Relaxed structures: P6/mmm ScB2(0001) on P63/mmc ZrNi3(0001)

3 cells of ScB2(0001) on 1 of ZrNi3(0001), with [01-10] along [11-20]; the film is strained by −3.6% and −3.6% in the plane and +1.3% along its normal. The learned potential PET-MAD placed the film on the substrate, for up to three pairs of terminations. DFT then relaxed up to 6 Å on each side of the interface, with the rest of the substrate held and the rest of the film rigid, and the same atoms of each slab alone.

The interface (24 B, 18 Ni, 12 Sc and 6 Zr atoms), relaxed in r2SCAN+rVV10:
60
Lattice="5.2483 0 0 -2.6241 4.5451 0 0 0 38.4" pbc="T T F"
Zr 0.002 3.032 6.731
Ni 1.296 0.746 6.779
Ni 3.952 0.751 6.779
Ni 2.624 3.05 6.78
Ni 0.001 1.429 8.836
Ni -1.388 3.832 8.838
Ni 1.388 3.833 8.838
Zr 2.624 1.516 8.856
Ni 1.217 0.703 10.976
Ni 4.031 0.704 10.976
Zr 0 3.03 10.963
Ni 2.624 3.141 10.977
Ni 0 1.408 13.097
Zr 2.625 1.514 13.091
Ni -1.404 3.841 13.096
Ni 1.405 3.841 13.097
Ni 1.222 0.705 15.236
Ni 4.028 0.704 15.238
Zr -0.002 3.03 15.185
Ni 2.624 3.133 15.236
Ni 0.001 1.435 17.309
Ni -1.379 3.825 17.309
Ni 1.381 3.825 17.309
Zr 2.624 1.514 17.421
B -0.87 1.519 19.243
B 0.871 1.509 19.246
B -1.747 3.028 19.25
B 1.752 3.032 19.246
B 0.872 4.534 19.243
B -0.873 4.542 19.25
Sc 2.624 1.512 20.956
Sc -0.003 3.029 21.017
Sc -2.621 4.541 21.008
B 1.751 0.002 22.774
B 0.875 1.511 22.776
B 4.373 1.514 22.776
B 1.751 3.028 22.776
B 3.496 3.024 22.774
B 0.873 4.543 22.776
Sc 2.624 1.513 24.56
Sc 0 3.028 24.56
Sc 2.624 4.543 24.56
B 0.875 1.511 26.348
B 4.374 1.511 26.349
B 1.75 3.026 26.349
B 3.499 3.026 26.348
B -0.874 4.541 26.349
B 0.875 4.541 26.348
Sc 2.623 1.514 28.122
Sc -0.001 3.03 28.122
Sc 2.623 4.545 28.122
B 0.872 1.51 29.923
B 4.372 1.511 29.924
B 1.747 3.026 29.924
B 3.496 3.025 29.923
B -0.877 4.541 29.924
B 0.872 4.54 29.923
Sc 5.244 0 31.671
Sc 2.619 1.515 31.671
Sc -0.005 3.03 31.671

The slab of P63/mmc ZrNi3(0001) alone (18 Ni and 6 Zr atoms), relaxed in r2SCAN+rVV10:
24
Lattice="5.2483 0 0 -2.6241 4.5451 0 0 0 24" pbc="T T F"
Ni 1.296 0.746 6.745
Ni 3.952 0.751 6.745
Zr 0.002 3.032 6.697
Ni 2.624 3.05 6.746
Ni 0.001 1.429 8.802
Zr 2.624 1.516 8.822
Ni -1.388 3.832 8.804
Ni 1.388 3.833 8.804
Ni 1.217 0.703 10.942
Ni 4.031 0.704 10.942
Zr 0 3.03 10.929
Ni 2.624 3.141 10.943
Ni 0.001 1.407 13.052
Zr 2.626 1.514 13.074
Ni -1.404 3.841 13.052
Ni 1.406 3.842 13.052
Ni 1.236 0.71 15.195
Ni 4.015 0.713 15.196
Zr 0.003 3.029 15.152
Ni 2.627 3.121 15.194
Ni -0.001 1.53 17.236
Ni -1.296 3.779 17.239
Ni 1.299 3.781 17.236
Zr 2.623 1.516 17.284

The strained slab of P6/mmm ScB2(0001) alone (24 B and 12 Sc atoms), relaxed in r2SCAN+rVV10:
36
Lattice="5.2483 0 0 -2.6241 4.5451 0 0 0 25.6" pbc="T T F"
B 3.505 0.016 6.609
B 0.881 1.531 6.609
B 4.363 1.504 6.609
B -1.743 3.046 6.609
B 1.738 3.018 6.609
B -0.886 4.533 6.609
Sc 5.246 0.002 8.289
Sc 2.622 1.517 8.288
Sc -0.002 3.032 8.288
B 1.749 0.004 10.11
B 3.496 0.001 10.11
B -0.876 1.519 10.11
B 0.871 1.515 10.11
B 1.748 3.034 10.11
B 3.495 3.03 10.11
Sc 5.246 0.002 11.89
Sc 2.622 1.517 11.89
Sc -0.002 3.032 11.89
B 1.748 0 13.679
B 3.497 0.001 13.679
B 0.873 1.516 13.679
B 4.372 1.515 13.679
B 1.748 3.03 13.679
B 3.497 3.031 13.679
Sc 5.245 0.004 15.453
Sc 2.621 1.519 15.453
Sc -0.003 3.034 15.453
B 1.745 0 17.254
B 3.494 0 17.254
B 0.87 1.515 17.254
B 4.369 1.515 17.254
B 1.745 3.03 17.254
B 3.494 3.03 17.254
Sc 5.242 0.004 19.002
Sc 2.617 1.519 19.002
Sc -0.007 3.034 19.002
